Relaxed point defects in La2MgO4 (Cmce)

Each is one defect in a periodic cell, named by the atoms that it adds and removes. Nearby atoms may have rearranged, and its site needn't be the most stable one. Unless it was free, the lattice is the bulk crystal's, which may come from another functional.

P in place of one O atom (La24Mg12O47P, charge +2, atomic moments summing to 0.6 μB), relaxed in r2SCAN:
84
Lattice="0 0 -11.1994 8.2654 6.2348 -5.5997 8.2654 -6.2348 -5.5997" pbc="T T T"
O 15.145 -0.644 -20.991
Mg 13.801 -0.071 -19.637
O 13.521 -2.253 -19.202
O 15.175 0.058 -18.22
O 12.411 0.291 -18.241
O 11.066 -2.137 -17.051
La 13.72 -1.701 -16.846
Mg 11.047 0.073 -16.813
La 13.743 1.694 -16.767
La 8.258 1.821 -16.753
Mg 8.232 5.744 -16.747
O 11.142 2.206 -16.454
O 6.898 -0.214 -15.427
O 9.633 -0.057 -15.422
O 12.386 -0.145 -15.402
O 15.097 -0.056 -15.445
O 5.833 -4.078 -14.424
O 8.18 2.235 -14.333
O 11.008 -4.04 -14.146
La 5.504 1.737 -14.085
La 5.521 -1.759 -14.024
La 10.963 -1.684 -13.966
Mg 8.243 0.048 -14.017
Mg 13.766 -0.022 -14.005
La 11.039 1.724 -14.045
La 8.301 -4.503 -13.831
La 8.327 4.504 -13.808
O 8.357 -2.195 -13.707
O 11.059 4.008 -13.637
O 6.814 0.161 -12.659
O 15.171 -0.076 -12.579
O 12.363 0.142 -12.636
O 9.603 0.193 -12.605
O 3.974 0.199 -12.517
O 5.481 -2.223 -11.573
O 11.043 -2.173 -11.502
La 2.888 -1.79 -11.279
La 8.276 -1.676 -11.281
La 13.607 -1.711 -11.318
O 8.224 4.018 -11.311
Mg 5.5 -0.064 -11.225
Mg 10.99 0.032 -11.215
La 13.643 1.717 -11.202
Mg 8.263 6.179 -11.171
O 8.294 -4.027 -11.106
La 8.198 1.689 -11.14
La 3.034 1.785 -10.927
O 5.503 2.198 -10.873
O 11.085 2.212 -10.927
O 1.378 -0.279 -9.785
O 4.169 -0.184 -9.754
O 6.888 -0.184 -9.845
O 9.649 -0.088 -9.816
O 12.401 -0.097 -9.822
O 11.004 -4.015 -8.816
La 8.13 -4.439 -8.66
O 8.16 2.144 -8.712
O 5.555 -4.024 -8.63
La 10.992 1.69 -8.495
La 8.125 4.442 -8.521
Mg 2.762 -0.083 -8.37
Mg 8.264 -0.007 -8.448
La 5.558 1.685 -8.415
La 11.024 -1.76 -8.342
La 5.498 -1.707 -8.295
O 8.33 -2.149 -8.248
O 5.517 4.005 -8.219
O 6.907 0.077 -7.002
O 4.153 0.179 -6.989
O 9.622 0.215 -6.988
O 1.414 0.073 -6.917
O 9.339 -5.227 -6.628
O 8.733 3.981 -6.205
O 5.347 -2.2 -5.821
P 8.412 -4.221 -5.722
La 8.322 -1.446 -5.727
La 2.819 -1.715 -5.583
Mg 5.516 0.035 -5.596
La 2.753 1.733 -5.605
O 5.678 2.226 -5.381
O 4.149 -0.042 -4.196
O 1.282 -0.135 -4.027
Mg 2.78 0.142 -2.838
O 2.933 -2.204 -2.606

Mn in place of one La atom (La23Mg12MnO48, charge +4, atomic moments summing to 1.9 μB), loosely relaxed in r2SCAN:
84
Lattice="0 0 -11.1994 8.2654 6.2348 -5.5997 8.2654 -6.2348 -5.5997" pbc="T T T"
O 15.293 0.136 -20.923
O 13.297 2.198 -19.921
Mg 13.767 0.031 -19.621
O 15.326 0.567 -18.483
O 12.492 -0.042 -18.153
O 10.817 -2.281 -17.07
La 13.818 -1.766 -16.841
Mg 11.041 -0.049 -16.815
La 8.265 1.704 -16.796
La 13.706 1.753 -16.75
O 11.151 2.171 -16.588
O 15.12 -0.098 -15.515
O 12.369 -0.306 -15.378
O 6.9 -0.119 -15.432
O 9.633 -0.115 -15.434
O 8.25 -3.769 -15.06
O 8.264 2.126 -14.368
O 13.574 2.202 -14.328
Mn 8.264 -5.218 -14.201
La 5.488 1.685 -14.072
La 11.05 1.685 -14.071
La 5.602 -1.808 -13.988
La 10.934 -1.808 -13.99
Mg 13.78 -0.005 -14.009
Mg 8.267 0.093 -14.018
La 8.266 4.289 -13.933
O 8.274 -2.02 -13.667
O 5.806 4.033 -13.679
O 10.727 4.034 -13.679
O 4.154 0.062 -12.625
O 12.381 0.061 -12.621
O 6.903 0.188 -12.599
O 9.633 0.19 -12.602
O 15.149 0.331 -12.556
O 5.549 -2.233 -11.564
O 10.983 -2.235 -11.564
O 8.271 4.099 -11.531
Mg 8.266 -6.004 -11.286
La 2.795 -1.772 -11.344
La 13.734 -1.773 -11.339
La 8.264 -1.765 -11.23
Mg 5.519 -0.108 -11.21
Mg 11.012 -0.108 -11.209
La 2.939 1.7 -11.116
La 8.265 1.665 -11.129
La 13.597 1.697 -11.112
O 5.457 2.16 -10.947
O 11.075 2.161 -10.946
O 8.246 -3.98 -10.756
O 4.063 -0.332 -9.844
O 12.463 -0.333 -9.841
O 6.873 -0.206 -9.787
O 9.654 -0.204 -9.79
O 1.232 0.139 -9.716
O 3.237 2.198 -8.725
O 8.265 2.194 -8.731
La 8.268 -4.523 -8.498
La 5.558 1.727 -8.456
La 10.976 1.723 -8.455
Mg 2.763 0.037 -8.419
Mg 8.266 -0.032 -8.399
La 8.269 4.477 -8.433
La 5.531 -1.723 -8.319
La 10.997 -1.725 -8.319
O 5.792 4.054 -8.102
O 10.743 4.054 -8.108
O 8.27 -2.253 -7.998
O 1.209 0.583 -7.279
O 4.044 -0.04 -6.956
O 6.893 0.149 -6.989
O 9.641 0.149 -6.99
O 5.714 -2.284 -5.872
O 8.268 4.077 -5.819
Mg 8.266 6.083 -5.662
La 2.711 -1.766 -5.641
La 8.266 -1.69 -5.643
Mg 5.494 -0.054 -5.615
La 2.832 1.752 -5.553
O 5.379 2.168 -5.388
O 1.411 -0.09 -4.315
O 4.162 -0.307 -4.18
O 2.958 2.201 -3.128
Mg 2.752 -0.004 -2.811
O 1.386 0.33 -1.352

Mn in place of one La atom (La23Mg12MnO48, charge +2, atomic moments summing to 1.9 μB), relaxed in r2SCAN:
84
Lattice="0 0 -11.1994 8.2654 6.2348 -5.5997 8.2654 -6.2348 -5.5997" pbc="T T T"
O 15.113 -0.345 -21.032
Mg 13.76 -0.129 -19.631
O 15.447 0.718 -18.612
O 12.528 0.22 -18.144
O 11.002 -2.242 -17.082
La 13.785 -1.79 -16.764
Mg 11.03 -0.037 -16.79
La 8.305 1.762 -16.754
Mg 8.276 6.193 -16.76
La 13.646 1.754 -16.663
O 11.057 2.179 -16.432
O 7.939 -4.15 -15.935
O 15.083 0.038 -15.593
O 9.589 -0.277 -15.415
O 12.365 -0.218 -15.366
O 6.885 -0.277 -15.342
O 5.651 -4.032 -14.437
Mn 7.376 -4.302 -14.282
O 8.411 2.221 -14.263
La 11.094 -1.736 -13.964
Mg 13.798 0.016 -14.042
Mg 8.26 0.181 -14.024
La 11.014 1.732 -14.02
La 5.481 1.796 -14.03
La 5.401 -1.602 -13.913
La 8.414 4.64 -13.93
O 11.146 3.985 -13.679
O 7.855 -2.83 -13.623
O 5.461 4.088 -13.598
O 9.585 -0.168 -12.629
O 4.138 0.136 -12.592
O 6.888 0.13 -12.619
O 12.383 0.115 -12.631
O 15.171 0.227 -12.615
O 5.512 -2.199 -11.473
O 11.306 -2.24 -11.515
O 8.003 4.067 -11.51
Mg 8.319 -6.047 -11.253
La 13.785 -1.741 -11.313
La 13.663 1.671 -11.304
La 2.773 -1.728 -11.25
La 8.2 -1.719 -11.223
Mg 10.992 -0.127 -11.219
Mg 5.527 -0.013 -11.18
La 8.267 1.746 -11.159
La 2.86 1.678 -11.058
O 10.82 2.157 -11.028
O 5.504 2.148 -10.913
O 8.54 -3.974 -10.785
O 1.455 -0.265 -9.829
O 9.635 -0.322 -9.801
O 4.155 -0.179 -9.782
O 6.904 -0.188 -9.776
O 12.368 -0.031 -9.796
O 8.388 2.19 -8.768
O 11.17 -4.012 -8.725
O 3.091 2.221 -8.685
O 5.42 -4.034 -8.626
La 8.28 -4.52 -8.493
La 5.549 1.691 -8.455
La 10.936 1.665 -8.526
Mg 8.283 -0.07 -8.383
Mg 2.761 0.12 -8.384
La 8.266 4.51 -8.404
La 11.019 -1.758 -8.301
La 5.423 -1.704 -8.301
O 5.706 4.066 -8.212
O 11.104 3.988 -8.143
O 8.316 -2.255 -7.954
O 4.205 0.196 -6.994
O 9.701 0.19 -7.016
O 1.51 -0.077 -6.894
O 6.972 0.119 -6.926
O 8.399 4.031 -6.031
O 5.427 -2.243 -5.88
La 2.806 -1.685 -5.643
La 8.229 -1.695 -5.622
Mg 5.545 0.051 -5.566
La 2.77 1.738 -5.566
O 5.726 2.217 -5.248
O 4.132 -0.092 -4.191
O 1.328 -0.19 -4.135
Mg 2.737 0.096 -2.783
O 1.376 0.391 -1.346

Mn in place of one La atom (La23Mg12MnO48, atomic moments summing to 3.8 μB), loosely relaxed in r2SCAN:
84
Lattice="0 0 -11.1994 8.2654 6.2348 -5.5997 8.2654 -6.2348 -5.5997" pbc="T T T"
O 15.112 -0.235 -21.064
O 13.533 2.229 -19.946
Mg 13.808 0.123 -19.623
O 15.241 0.371 -18.252
O 12.454 0.131 -18.154
O 10.992 -2.208 -17.125
La 13.73 -1.723 -16.875
Mg 8.263 -6.07 -16.766
Mg 11.014 0.005 -16.775
La 8.245 1.691 -16.725
La 13.694 1.739 -16.639
O 11.064 2.185 -16.407
O 6.909 -0.38 -15.372
O 15.113 -0.252 -15.43
O 9.624 -0.229 -15.378
O 12.369 -0.187 -15.355
O 8.226 2.187 -14.294
La 8.281 4.631 -14.051
Mg 13.763 -0.105 -13.981
Mg 8.259 0.096 -14.014
La 5.532 1.75 -13.994
La 11.008 1.685 -14.009
La 11 -1.805 -13.913
La 5.439 -1.728 -13.919
O 10.969 4.033 -13.667
O 5.61 4.057 -13.652
O 8.543 -2.708 -13.483
Mn 8.151 -4.445 -13.025
O 6.918 0.021 -12.599
O 15.163 0.004 -12.617
O 4.137 0.133 -12.589
O 9.624 0.098 -12.599
O 12.406 0.208 -12.577
O 8.367 4.12 -11.597
O 5.425 -2.23 -11.471
O 11.058 -2.217 -11.414
La 2.728 -1.723 -11.23
La 8.288 -1.667 -11.174
La 13.773 -1.713 -11.238
Mg 5.518 -0.06 -11.201
Mg 11.025 0.01 -11.196
La 2.809 1.704 -11.191
La 13.821 1.734 -11.172
Mg 8.266 6.152 -11.152
La 8.278 1.78 -11.148
O 5.576 2.198 -11.016
O 8.063 -4.02 -10.945
O 10.905 2.211 -10.939
O 1.433 -0.173 -9.872
O 4.147 -0.19 -9.782
O 6.884 -0.182 -9.796
O 12.385 -0.162 -9.778
O 9.64 -0.081 -9.807
O 3.124 2.242 -8.87
O 8.164 2.235 -8.744
O 5.577 -4.024 -8.645
O 11.211 -4.002 -8.645
La 5.521 1.739 -8.497
La 11.044 1.725 -8.484
La 8.192 -4.488 -8.379
La 11.035 -1.689 -8.358
Mg 8.266 0.023 -8.406
Mg 2.715 0.233 -8.437
La 5.422 -1.676 -8.333
La 8.291 4.544 -8.267
O 8.45 -2.176 -8.232
O 5.45 4.003 -8.055
O 10.95 4.041 -8.12
O 1.29 0.534 -7.063
O 6.884 0.058 -6.99
O 4.075 0.209 -6.965
O 9.655 0.232 -6.999
O 5.304 -2.214 -5.932
O 8.379 3.934 -5.88
O 8.045 -3.997 -5.808
La 2.778 -1.753 -5.669
La 8.309 -1.736 -5.735
Mg 5.515 -0.055 -5.575
La 2.857 1.713 -5.444
O 5.617 2.165 -5.224
O 4.149 -0.166 -4.169
O 1.401 -0.054 -4.225
Mg 2.755 0.003 -2.792
O 1.37 0.192 -1.418

Mn in place of one La atom (La23Mg12MnO48, charge -2, atomic moments summing to 3.9 μB), loosely relaxed in r2SCAN:
84
Lattice="0 0 -11.1994 8.2654 6.2348 -5.5997 8.2654 -6.2348 -5.5997" pbc="T T T"
O 15.1 -0.29 -21.083
O 13.476 2.23 -20.042
Mg 13.8 0.117 -19.643
O 15.262 0.414 -18.305
O 12.462 0.149 -18.172
O 10.945 -2.223 -17.1
La 13.817 -1.724 -16.862
Mg 8.274 -6.117 -16.768
Mg 11.034 0.01 -16.801
La 8.278 1.701 -16.688
La 13.752 1.743 -16.709
O 11.061 2.171 -16.449
O 15.124 -0.093 -15.468
O 6.872 -0.295 -15.366
O 9.622 -0.158 -15.421
O 12.373 -0.208 -15.371
O 8.291 2.237 -14.25
La 10.991 -1.79 -13.972
Mg 8.265 -0.108 -14.002
Mg 13.783 -0.031 -14.017
La 5.549 1.729 -14.032
La 10.979 1.68 -14.04
La 8.288 4.72 -13.972
La 5.454 -1.756 -13.897
O 8.445 -2.316 -13.71
O 11.182 3.97 -13.724
O 5.508 4.042 -13.647
Mn 7.83 -4.111 -13.335
O 15.18 -0.005 -12.633
O 6.902 0.053 -12.595
O 9.638 0.074 -12.607
O 4.157 0.157 -12.611
O 12.422 0.216 -12.597
O 11.138 -2.237 -11.528
O 8.064 4.064 -11.528
O 5.346 -2.181 -11.342
La 13.775 -1.722 -11.278
Mg 8.293 -6.204 -11.196
La 2.746 -1.748 -11.218
La 8.28 -1.714 -11.217
Mg 5.51 -0.03 -11.195
Mg 11.03 -0.018 -11.219
La 2.809 1.688 -11.153
La 13.847 1.734 -11.205
La 8.273 1.752 -11.192
O 5.515 2.194 -10.984
O 10.813 2.213 -10.969
O 8.495 -4.03 -10.833
O 1.436 -0.201 -9.848
O 6.895 -0.155 -9.804
O 9.651 -0.205 -9.828
O 12.38 -0.181 -9.801
O 4.137 -0.115 -9.789
O 3.077 2.23 -8.785
O 8.275 2.209 -8.78
O 11.126 -4.013 -8.692
O 5.638 -4.029 -8.644
La 5.54 1.712 -8.492
La 11.015 1.729 -8.521
La 8.249 -4.498 -8.388
La 5.433 -1.705 -8.381
Mg 8.285 -0.001 -8.413
Mg 2.731 0.196 -8.41
La 11.059 -1.698 -8.341
La 8.274 4.527 -8.323
O 8.374 -2.177 -8.16
O 5.581 4.013 -8.144
O 11.064 4.026 -8.078
O 6.926 0.114 -6.983
O 4.162 0.249 -7.002
O 9.689 0.211 -7.032
O 1.477 -0.018 -6.921
O 5.376 -2.197 -5.948
O 8.418 3.942 -5.95
O 8.033 -4.02 -5.768
La 2.814 -1.702 -5.7
La 8.285 -1.742 -5.713
Mg 5.531 -0.005 -5.593
La 2.737 1.7 -5.494
O 5.677 2.2 -5.235
O 1.368 -0.23 -4.161
O 4.136 -0.147 -4.205
Mg 2.766 -0.017 -2.792
O 1.401 0.199 -1.392

Mn in place of one La atom (La23Mg12MnO48, charge -1, atomic moments summing to 4.7 μB), loosely relaxed in r2SCAN:
84
Lattice="0 0 -11.1994 8.2654 6.2348 -5.5997 8.2654 -6.2348 -5.5997" pbc="T T T"
O 15.107 -0.246 -21.056
O 13.454 2.234 -19.978
Mg 13.805 0.154 -19.621
O 12.426 0.117 -18.176
O 15.193 0.355 -18.223
O 10.941 -2.214 -17.115
La 13.778 -1.702 -16.889
Mg 8.258 -6.072 -16.759
Mg 11.02 0.015 -16.783
La 8.235 1.692 -16.684
La 13.737 1.714 -16.658
O 11.121 2.193 -16.423
O 6.891 -0.327 -15.372
O 9.633 -0.188 -15.387
O 12.378 -0.195 -15.368
O 15.125 -0.196 -15.413
O 8.28 2.216 -14.277
Mg 8.264 -0.062 -13.989
Mg 13.763 -0.088 -13.984
La 5.536 1.725 -14.009
La 10.971 1.695 -14.021
La 8.264 4.672 -14.006
La 5.49 -1.755 -13.925
La 11.006 -1.787 -13.934
O 5.578 4.028 -13.654
O 11.03 4.027 -13.673
O 8.364 -2.408 -13.569
Mn 8.278 -4.362 -13.144
O 15.162 -0.026 -12.61
O 4.142 0.091 -12.587
O 6.907 0.124 -12.589
O 9.636 0.096 -12.594
O 12.403 0.232 -12.584
O 8.244 4.094 -11.554
O 5.549 -2.241 -11.488
O 11.077 -2.231 -11.463
La 2.703 -1.729 -11.228
La 8.278 -1.691 -11.185
La 13.768 -1.715 -11.229
Mg 5.52 -0.064 -11.198
Mg 11.023 0.007 -11.199
La 2.822 1.702 -11.174
La 13.817 1.736 -11.175
La 8.276 1.756 -11.169
Mg 8.264 6.195 -11.164
O 5.486 2.207 -10.981
O 8.282 -4.027 -10.905
O 10.858 2.225 -10.948
O 1.424 -0.171 -9.861
O 4.142 -0.201 -9.789
O 6.882 -0.173 -9.791
O 12.387 -0.178 -9.791
O 9.645 -0.106 -9.801
O 3.046 2.225 -8.819
O 8.146 2.228 -8.751
O 11.185 -4.013 -8.653
O 5.636 -4.014 -8.644
La 5.519 1.734 -8.487
La 11.02 1.728 -8.493
La 8.214 -4.5 -8.381
La 11.039 -1.691 -8.351
Mg 8.267 0.024 -8.401
Mg 2.723 0.181 -8.423
La 5.433 -1.681 -8.337
La 8.292 4.533 -8.284
O 8.448 -2.179 -8.194
O 5.439 4.006 -8.063
O 10.93 4.033 -8.09
O 6.891 0.041 -6.985
O 4.116 0.234 -6.983
O 1.349 0.314 -7.011
O 9.649 0.252 -6.992
O 5.301 -2.207 -5.934
O 8.419 3.938 -5.901
O 8.005 -4 -5.796
La 2.764 -1.723 -5.684
La 8.311 -1.74 -5.72
Mg 5.512 -0.04 -5.58
La 2.786 1.693 -5.453
O 5.652 2.176 -5.238
O 4.139 -0.168 -4.18
O 1.385 -0.128 -4.189
Mg 2.76 -0.019 -2.783
O 1.377 0.209 -1.4

Mn in place of one La atom (La23Mg12MnO48, charge +1, atomic moments summing to 2.9 μB), relaxed in r2SCAN:
84
Lattice="0 0 -11.1994 8.2654 6.2348 -5.5997 8.2654 -6.2348 -5.5997" pbc="T T T"
O 15.199 -0.026 -20.897
Mg 13.747 -0.098 -19.582
O 15.295 0.686 -18.412
O 12.447 0.158 -18.167
O 10.944 -2.241 -17.083
La 13.842 -1.778 -16.797
Mg 11.017 -0.046 -16.792
La 8.28 1.747 -16.762
Mg 8.282 -6.164 -16.742
La 13.666 1.718 -16.713
O 11.068 2.191 -16.445
O 7.914 -4.029 -16.137
O 15.12 0.001 -15.531
O 9.611 -0.253 -15.4
O 6.896 -0.213 -15.36
O 12.394 -0.224 -15.393
Mn 7.343 -4.459 -14.374
O 5.565 -4.068 -14.444
O 8.425 2.222 -14.262
La 11.104 -1.752 -13.981
Mg 13.8 0.012 -14.031
Mg 8.276 0.182 -14.025
La 11.013 1.721 -14.041
La 5.491 1.771 -14.033
La 5.479 -1.66 -13.929
La 8.381 4.647 -13.895
O 7.828 -2.846 -13.687
O 11.139 3.975 -13.674
O 5.623 4.097 -13.639
O 9.595 -0.142 -12.618
O 4.144 0.107 -12.585
O 6.891 0.117 -12.638
O 12.378 0.129 -12.643
O 15.152 0.186 -12.58
O 11.305 -2.255 -11.564
O 5.529 -2.226 -11.476
O 8.037 4.022 -11.494
Mg 8.307 -5.985 -11.255
La 8.19 -1.777 -11.33
La 13.811 -1.724 -11.303
La 13.665 1.708 -11.305
La 2.768 -1.718 -11.235
Mg 11.011 -0.146 -11.219
Mg 5.535 -0.035 -11.192
La 2.864 1.692 -11.084
La 8.287 1.706 -11.135
O 10.858 2.147 -10.979
O 5.493 2.162 -10.945
O 8.584 -3.962 -10.726
O 9.649 -0.327 -9.801
O 1.46 -0.239 -9.833
O 4.165 -0.196 -9.784
O 6.921 -0.184 -9.803
O 12.413 -0.151 -9.817
O 8.382 2.212 -8.759
O 3.111 2.218 -8.732
O 5.472 -4.033 -8.632
La 8.263 -4.511 -8.457
La 5.546 1.697 -8.458
La 10.934 1.676 -8.509
Mg 8.276 -0.112 -8.382
Mg 2.757 0.141 -8.391
La 8.273 4.532 -8.373
La 5.429 -1.707 -8.311
La 11.007 -1.74 -8.299
O 5.681 4.055 -8.177
O 11.043 3.989 -8.104
O 8.311 -2.243 -7.943
O 4.179 0.212 -6.992
O 6.931 0.157 -6.965
O 9.677 0.218 -7.015
O 1.485 -0.061 -6.912
O 5.403 -2.204 -5.881
O 8.288 4.05 -5.943
La 2.776 -1.684 -5.649
La 8.231 -1.737 -5.58
Mg 5.534 0.02 -5.58
La 2.795 1.734 -5.539
O 5.668 2.23 -5.249
O 4.14 -0.127 -4.189
O 1.346 -0.185 -4.146
O 2.962 2.228 -3.089
Mg 2.755 0.05 -2.78
O 1.375 0.345 -1.364

Sr in place of one La atom (La23Mg12O48Sr, charge -1), loosely relaxed in r2SCAN:
84
Lattice="0 0 -11.1994 8.2654 6.2348 -5.5997 8.2654 -6.2348 -5.5997" pbc="T T T"
O 15.134 -0.105 -21.018
O 13.605 2.205 -19.925
Mg 13.776 0.023 -19.604
O 15.124 0.118 -18.165
O 12.386 0.166 -18.21
O 11.146 -2.213 -17.101
La 13.756 -1.706 -16.873
Mg 8.27 -6.201 -16.789
Mg 11.021 0.008 -16.8
La 8.291 1.711 -16.738
La 13.825 1.711 -16.745
O 8.419 -4.02 -16.608
O 10.925 2.216 -16.499
O 9.649 -0.254 -15.397
O 15.157 -0.25 -15.39
O 12.402 -0.084 -15.403
O 6.889 -0.029 -15.404
O 11.064 -4.026 -14.316
O 8.411 2.255 -14.33
Sr 8.284 -4.509 -14.058
La 5.474 1.712 -14.059
La 10.991 1.724 -14.056
Mg 8.265 0 -13.997
Mg 13.78 0.011 -13.999
La 5.568 -1.733 -13.944
La 11.054 -1.719 -13.936
La 8.238 4.575 -13.924
O 8.08 -2.123 -13.682
O 5.621 4.003 -13.701
O 11.188 4.002 -13.681
O 4.134 0.165 -12.604
O 6.883 0.243 -12.598
O 9.646 0.188 -12.605
O 12.4 0.157 -12.594
O 15.157 0.182 -12.605
O 5.424 -2.219 -11.525
O 10.856 -2.226 -11.524
O 8.394 4.006 -11.475
La 2.786 -1.703 -11.274
La 8.271 -1.726 -11.297
La 13.814 -1.714 -11.268
Mg 8.265 -6.214 -11.196
Mg 5.513 0.019 -11.202
Mg 11.017 -0.002 -11.201
La 2.716 1.721 -11.137
La 8.244 1.711 -11.138
La 13.754 1.709 -11.135
O 8.161 -4.026 -10.865
O 5.581 2.22 -10.87
O 11.128 2.209 -10.895
O 1.393 -0.293 -9.812
O 12.392 -0.274 -9.803
O 6.888 -0.248 -9.808
O 4.139 -0.123 -9.803
O 9.643 -0.085 -9.801
O 5.608 -4.018 -8.717
O 11.097 -4.021 -8.703
O 8.182 2.21 -8.71
La 5.507 1.724 -8.455
La 11.041 1.717 -8.462
La 8.256 -4.515 -8.43
Mg 2.752 0.012 -8.403
Mg 8.26 0.009 -8.405
La 5.49 -1.709 -8.328
La 10.992 -1.706 -8.333
La 8.283 4.521 -8.331
O 8.384 -2.205 -8.101
O 5.402 4.031 -8.101
O 10.884 4.013 -8.111
O 1.398 0.118 -6.983
O 4.137 0.145 -6.995
O 6.88 0.174 -7.01
O 9.635 0.159 -6.991
O 5.675 -2.22 -5.874
O 8.1 3.999 -5.922
La 2.725 -1.708 -5.668
La 8.247 -1.727 -5.672
Mg 5.51 0.01 -5.6
La 2.766 1.704 -5.554
O 5.364 2.218 -5.299
O 4.136 -0.255 -4.2
O 1.378 -0.077 -4.194
Mg 2.759 -0.018 -2.801
O 1.385 0.12 -1.393

Sr in place of one La atom (La23Mg12O48Sr, charge +1), loosely relaxed in r2SCAN:
84
Lattice="0 0 -11.1994 8.2654 6.2348 -5.5997 8.2654 -6.2348 -5.5997" pbc="T T T"
O 15.164 -0.018 -21.004
O 13.589 2.216 -19.87
Mg 13.758 -0.014 -19.602
O 12.366 0.214 -18.227
O 15.066 0.035 -18.104
O 11.284 -2.151 -17.156
La 13.726 -1.687 -16.831
Mg 11.027 0.035 -16.805
Mg 8.293 6.037 -16.776
La 13.779 1.725 -16.745
La 8.288 1.762 -16.741
O 10.915 2.223 -16.508
O 9.163 -3.814 -15.908
O 9.644 -0.243 -15.406
O 6.898 -0.002 -15.429
O 12.385 -0.035 -15.378
O 15.166 -0.235 -15.344
O 10.241 -3.859 -14.855
O 8.415 2.252 -14.312
La 5.52 1.741 -14.068
La 11.005 1.765 -14.061
La 5.586 -1.706 -13.992
La 11.028 -1.626 -13.976
Mg 8.259 0.04 -13.998
Mg 13.786 0.073 -13.98
La 8.159 4.567 -13.875
Sr 8.085 -4.493 -13.802
O 7.989 -2.062 -13.658
O 5.597 4.036 -13.731
O 4.203 0.046 -12.685
O 9.68 0.15 -12.643
O 12.394 0.163 -12.596
O 6.914 0.278 -12.577
O 15.184 0.349 -12.55
O 10.915 -2.277 -11.623
O 5.444 -2.197 -11.489
La 2.962 1.737 -11.399
O 8.433 4.009 -11.385
La 13.76 -1.757 -11.308
La 2.852 -1.718 -11.322
La 8.259 -1.73 -11.321
Mg 5.539 -0.039 -11.207
Mg 11.003 -0.031 -11.206
La 8.28 1.696 -11.151
Mg 8.257 6.217 -11.188
La 13.66 1.657 -11.085
O 8.15 -4.049 -10.95
O 5.552 2.217 -10.949
O 11.083 2.171 -10.889
O 1.386 -0.69 -9.809
O 6.883 -0.263 -9.783
O 12.39 -0.266 -9.821
O 9.639 -0.159 -9.805
O 4.09 0.025 -9.838
O 5.6 -4.017 -8.747
O 8.165 2.164 -8.72
O 11.163 -4.045 -8.608
La 8.24 -4.557 -8.508
La 5.625 1.672 -8.513
La 11.022 1.707 -8.451
Mg 2.728 -0.188 -8.428
Mg 8.279 -0.036 -8.398
La 8.292 4.472 -8.414
La 5.548 -1.763 -8.279
La 11.028 -1.708 -8.318
O 5.3 3.991 -8.152
O 10.796 4.028 -8.169
O 8.364 -2.275 -7.966
O 3.107 -2.221 -7.971
O 4.112 0.381 -7.07
O 1.394 0.089 -7.001
O 9.612 0.146 -6.965
O 6.891 0.159 -7.004
O 7.97 4.012 -6.052
O 5.776 -2.267 -5.839
La 2.692 -1.748 -5.611
La 8.248 -1.63 -5.616
Mg 5.496 0.097 -5.625
La 2.754 1.672 -5.495
O 5.423 2.219 -5.267
O 4.11 -0.256 -4.271
O 1.368 -0.028 -4.186
Mg 2.76 -0.046 -2.818
O 1.401 0.214 -1.35
